Relaxed surfaces of HfZnNi4 (F-43m)

Miller indices refer to the conventional cell with roughly a = 6.7 Å. A slab's termination, or an adsorbate's site, needn't be the most stable one. Unless it was free, the lattice is the bulk crystal's, which may come from another functional.

A (111) slab (4 Hf, 16 Ni and 4 Zn atoms), relaxed in r2SCAN with the first 8 atoms held:
24
Lattice="4.7268 0 0 -2.3634 4.0936 0 0 0 28.9937" pbc="T T F"
Ni 2.363 1.365 11.832
Hf 0 2.729 12.324
Ni 1.174 0.678 13.775
Ni 3.553 0.678 13.775
Ni 2.363 2.738 13.775
Zn 0 2.729 15.219
Ni 0 0 15.692
Hf 2.363 1.365 16.184
Zn 2.363 1.365 7.695
Ni 0 2.729 7.906
Hf 0 0 8.563
Ni 2.363 0.004 9.899
Ni 1.186 2.045 9.899
Ni 3.541 2.045 9.899
Zn 0 0 11.395
Ni 0 1.374 17.627
Ni -1.173 3.406 17.627
Ni 1.173 3.406 17.627
Zn 2.363 1.365 19.063
Ni 0 2.729 19.537
Hf 0 0 20.043
Ni 2.363 0.017 21.399
Ni 1.197 2.038 21.399
Ni 3.53 2.038 21.399

A (111) slab (8 Hf, 32 Ni and 8 Zn atoms), relaxed in r2SCAN with the first 22 atoms held:
48
Lattice="4.7268 0 0 0 8.1871 0 0 0 30.4378" pbc="T T F"
Ni 2.363 1.365 11.832
Ni 0 5.458 11.832
Hf 0 2.729 12.324
Hf 2.363 6.823 12.324
Ni 1.174 0.678 13.775
Ni 3.553 0.678 13.775
Ni 2.363 2.738 13.775
Ni 1.19 4.771 13.775
Ni 3.537 4.771 13.775
Ni 0 6.832 13.775
Zn 0 2.729 15.219
Zn 2.363 6.823 15.219
Ni 0 0 15.692
Ni 2.363 4.094 15.692
Hf 2.363 1.365 16.184
Hf 0 5.458 16.184
Ni 0 1.374 17.634
Ni 1.174 3.407 17.634
Ni 3.553 3.407 17.634
Ni 2.363 5.467 17.634
Ni 1.19 7.5 17.634
Ni 3.537 7.5 17.634
Zn 2.363 1.367 7.691
Ni 0 2.543 7.916
Ni 2.363 7.001 7.943
Hf 2.363 4.117 8.575
Hf 0 8.139 8.58
Ni 0 4.096 9.845
Ni 1.19 2.052 9.91
Ni 3.537 2.052 9.91
Ni 1.185 6.115 9.888
Ni 3.542 6.115 9.888
Ni 2.363 8.177 9.96
Zn 0 0.006 11.4
Zn 2.363 4.087 11.388
Zn 2.363 1.379 19.082
Zn 0 5.425 19.082
Ni 0 2.726 19.55
Ni 2.363 6.828 19.565
Hf 0 8.172 19.953
Hf 2.363 4.085 20.091
Ni 1.177 1.977 21.432
Ni 3.55 1.977 21.432
Ni 0 4.097 21.403
Ni 1.142 6.147 21.436
Ni 3.585 6.147 21.436
Ni 2.363 8.17 21.546
Zn 0 8.167 22.63

A (100) slab (10 Hf, 40 Ni and 10 Zn atoms), relaxed in r2SCAN:
60
Lattice="6.6847 0 0 0 6.6847 0 0 0 31.7119" pbc="T T F"
Zn 5.014 1.671 7.743
Ni 2.608 0.998 8.362
Ni 0.734 2.344 8.362
Ni 5.685 4.077 8.36
Ni 4.342 5.95 8.36
Hf 3.285 3.398 9.248
Hf 0.057 6.629 9.248
Ni 0.817 4.161 9.914
Ni 2.525 5.866 9.914
Ni 4.172 0.828 10.049
Ni 5.855 2.515 10.049
Zn 1.671 1.671 10.845
Zn 5.014 5.014 10.844
Ni 2.505 4.178 11.648
Ni 0.837 5.849 11.648
Ni 5.859 0.827 11.696
Ni 4.168 2.515 11.696
Hf 0.002 3.344 12.532
Hf 3.341 6.683 12.532
Ni 0.843 0.816 13.344
Ni 2.5 2.526 13.344
Ni 4.158 4.184 13.34
Ni 5.869 5.843 13.34
Zn 5.014 1.671 14.185
Zn 1.671 5.014 14.187
Ni 2.52 0.835 15.027
Ni 0.822 2.507 15.027
Ni 5.848 4.167 15.021
Ni 4.18 5.86 15.021
Hf 0.002 0 15.856
Hf 3.34 3.342 15.856
Ni 4.18 0.824 16.691
Ni 5.848 2.518 16.691
Ni 0.822 4.178 16.685
Ni 2.52 5.85 16.685
Zn 1.671 1.671 17.525
Zn 5.014 5.014 17.526
Ni 5.869 0.842 18.372
Ni 4.158 2.501 18.372
Ni 2.5 4.159 18.368
Ni 0.843 5.868 18.368
Hf 3.341 0.002 19.18
Hf 0.002 3.341 19.18
Ni 4.168 4.17 20.016
Ni 5.859 5.857 20.016
Ni 0.837 0.835 20.064
Ni 2.505 2.507 20.064
Zn 5.014 1.671 20.868
Zn 1.671 5.014 20.867
Ni 5.855 4.17 21.663
Ni 4.172 5.857 21.663
Ni 2.525 0.819 21.798
Ni 0.817 2.524 21.798
Hf 0.057 0.056 22.464
Hf 3.285 3.286 22.464
Ni 4.342 0.735 23.351
Ni 5.685 2.608 23.351
Ni 0.734 4.341 23.35
Ni 2.608 5.686 23.35
Zn 5.014 5.014 23.969

A (110) slab (5 Hf, 20 Ni and 5 Zn atoms), relaxed in r2SCAN with the first 12 atoms held:
30
Lattice="4.7268 0 0 0 6.6847 0 0 0 25.6434" pbc="T T F"
Hf 0 0 11.053
Zn 2.363 1.671 11.053
Ni 1.174 4.172 11.053
Ni 3.553 4.172 11.053
Ni 0 2.512 12.227
Ni 2.363 5.855 12.243
Ni 1.19 0.83 13.417
Ni 3.537 0.83 13.417
Hf 2.363 3.342 13.417
Zn 0 5.014 13.417
Ni 0 2.512 14.606
Ni 2.363 5.855 14.59
Ni 0 2.846 7.639
Ni 2.363 5.624 7.603
Zn 0 5.205 8.451
Ni 1.176 0.858 8.634
Ni 3.55 0.858 8.634
Hf 2.363 3.387 8.794
Ni 0 2.474 9.893
Ni 2.363 5.914 9.86
Hf 0 0.018 15.722
Zn 2.363 1.643 15.711
Ni 1.176 4.165 15.744
Ni 3.551 4.165 15.744
Ni 0 2.608 17.072
Ni 2.363 5.751 17.09
Hf 2.363 3.325 17.914
Ni 1.174 0.817 17.973
Ni 3.553 0.817 17.973
Zn 0 5.098 17.993

A (311) slab (6 Hf, 24 Ni and 6 Zn atoms), relaxed in r2SCAN with the first 12 atoms held:
36
Lattice="4.7268 0 0 -2.3634 7.8386 0 0 0 26.339" pbc="T T F"
Ni 2.363 0.722 11.531
Hf 0 4.276 12.289
Ni 2.363 2.846 12.532
Ni -1.19 6.767 12.546
Ni 1.19 6.767 12.546
Zn 0 1.425 12.792
Ni 2.363 4.998 13.547
Hf 2.363 0.713 14.304
Ni 2.363 7.121 14.548
Ni 1.174 3.204 14.561
Ni 3.553 3.204 14.561
Zn 0 5.701 14.808
Ni 0 0.009 7.69
Hf 2.363 3.539 8.437
Zn 2.363 0.58 8.535
Ni 0 2.09 8.489
Ni -1.208 6.04 8.552
Ni 1.208 6.04 8.552
Ni 0 4.273 9.468
Hf 0 0.028 10.263
Ni 1.194 2.508 10.524
Ni 3.533 2.508 10.524
Ni 0 6.396 10.512
Zn 2.363 5.031 10.815
Ni 0 1.441 15.575
Hf 2.363 4.981 16.3
Ni 0 3.628 16.55
Ni -1.169 7.459 16.607
Ni 1.169 7.459 16.607
Zn 2.363 2.147 16.797
Ni 0 5.731 17.753
Hf 0 1.444 18.167
Ni 1.235 3.822 18.513
Ni 3.492 3.822 18.513
Ni 2.363 0.239 18.558
Zn 2.363 6.384 18.711

A (211) slab (8 Hf, 32 Ni and 8 Zn atoms), relaxed in r2SCAN with the first 18 atoms held:
48
Lattice="4.7268 0 0 0 11.5783 0 0 0 25.2478" pbc="T T F"
Ni 1.174 10.128 10.925
Ni 3.553 10.128 10.925
Zn 0 0.965 11.603
Ni 2.363 2.409 11.594
Hf 0 3.859 11.603
Ni 0 8.211 11.603
Ni 1.19 6.268 12.29
Ni 3.537 6.268 12.29
Hf 2.363 0 12.967
Ni 2.363 4.352 12.967
Zn 2.363 8.684 12.967
Ni 0 10.128 12.958
Ni 1.174 2.409 13.654
Ni 3.553 2.409 13.654
Ni 0 0.492 14.332
Zn 0 4.824 14.332
Ni 2.363 6.268 14.323
Hf 0 7.719 14.332
Ni 0 2.18 7.523
Zn 2.363 0.991 7.689
Hf 2.363 3.829 7.697
Ni 2.363 8.205 7.742
Ni 1.21 6.25 8.236
Ni 3.517 6.25 8.236
Zn 0 8.588 8.69
Ni 0 4.328 8.775
Ni 2.363 10.196 8.782
Hf 0 11.554 8.963
Ni 1.187 2.423 9.567
Ni 3.54 2.423 9.567
Ni 0 6.237 10.222
Hf 2.363 7.749 10.25
Ni 2.363 0.492 10.257
Zn 2.363 4.859 10.296
Ni 1.194 10.106 15.032
Ni 3.533 10.106 15.032
Zn 2.363 0.961 15.659
Ni 0 2.416 15.668
Hf 2.363 3.853 15.72
Ni 2.363 8.206 15.825
Ni 1.141 6.227 16.328
Ni 3.586 6.227 16.328
Hf 0 0.001 16.888
Zn 0 8.651 16.94
Ni 0 4.263 17.018
Ni 2.363 10.328 17.066
Ni 1.216 2.224 17.627
Ni 3.511 2.224 17.627

A (331) slab (7 Hf, 28 Ni and 7 Zn atoms), relaxed in r2SCAN with the first 16 atoms held:
42
Lattice="4.7268 0 0 2.3634 10.3019 0 0 0 25.5499" pbc="T T F"
Ni 2.363 0.004 11.133
Ni 3.553 5.145 11.144
Ni 5.901 5.145 11.144
Zn 2.363 2.711 11.717
Ni 2.363 7.056 11.916
Hf 4.727 1.084 12.101
Ni 4.727 3.799 12.667
Ni 3.537 8.941 12.677
Ni 5.917 8.941 12.677
Zn 4.727 6.506 13.251
Ni 2.363 0.55 13.449
Hf 2.363 4.88 13.634
Ni 1.19 2.434 14.211
Ni 3.537 2.434 14.211
Ni 2.363 7.595 14.2
Zn 0 0 14.785
Hf 4.727 0.09 7.788
Ni 4.727 2.941 8.116
Ni 3.545 7.915 8.222
Ni 5.908 7.915 8.222
Zn 4.727 5.485 8.636
Ni 4.727 9.799 8.795
Hf 2.363 3.789 9.103
Ni 2.363 6.409 9.506
Ni 1.19 1.376 9.6
Ni 3.537 1.376 9.6
Zn 2.363 9.179 10.278
Ni 4.727 3.259 10.405
Hf 4.727 7.573 10.594
Ni 4.727 4.381 14.964
Hf 4.727 8.704 15.111
Ni 2.363 1.094 15.715
Ni 3.557 6.25 15.801
Ni 5.897 6.25 15.801
Zn 2.363 4.035 16.501
Ni 2.363 8.219 16.518
Hf 4.727 2.2 16.591
Ni 4.727 4.684 17.245
Ni 3.561 10.08 17.235
Ni 5.892 10.08 17.235
Zn 4.727 7.674 17.588
Ni 2.363 1.924 17.844

A (210) slab (7 Hf, 28 Ni and 7 Zn atoms), relaxed in r2SCAN with the first 15 atoms held:
42
Lattice="6.6847 0 0 -3.3424 7.4738 0 0 0 25.0972" pbc="T T F"
Ni 0.83 3.361 10.856
Ni 2.512 7.092 10.866
Hf 0 5.979 11.237
Ni 4.172 1.124 11.618
Ni 2.512 4.866 11.608
Zn -1.671 3.737 11.984
Ni 2.512 2.608 12.36
Ni -2.512 6.35 12.35
Hf 0 1.495 12.732
Ni 2.512 0.381 13.103
Ni 0.83 4.113 13.113
Zn 1.671 6.726 13.479
Ni 4.172 1.866 13.845
Ni -0.83 5.598 13.855
Hf 3.342 4.484 14.226
Zn 5.029 2.321 7.753
Ni 2.635 1.271 7.969
Ni 3.872 4.711 8.009
Hf 3.33 7.427 8.435
Ni 0.833 2.531 8.615
Ni -0.917 6.438 8.634
Zn 1.518 5.162 8.895
Ni 4.237 0.284 9.262
Ni -0.821 4.135 9.305
Hf 3.294 3.005 9.817
Ni -0.836 1.89 10.12
Ni -2.494 5.601 10.137
Zn 1.688 0.756 10.515
Ni -0.821 3.353 14.574
Ni -2.555 7.08 14.608
Zn 1.694 2.222 14.929
Ni 0.835 4.866 15.313
Ni 5.854 1.103 15.411
Hf 3.348 0 15.691
Ni 2.472 6.337 16.143
Ni 4.17 2.721 16.15
Zn -1.849 5.278 16.588
Ni 0.925 0.287 16.809
Ni 2.435 4.108 16.812
Hf -0.056 3.002 16.996
Ni 2.396 1.875 17.397
Ni 0.476 5.549 17.47
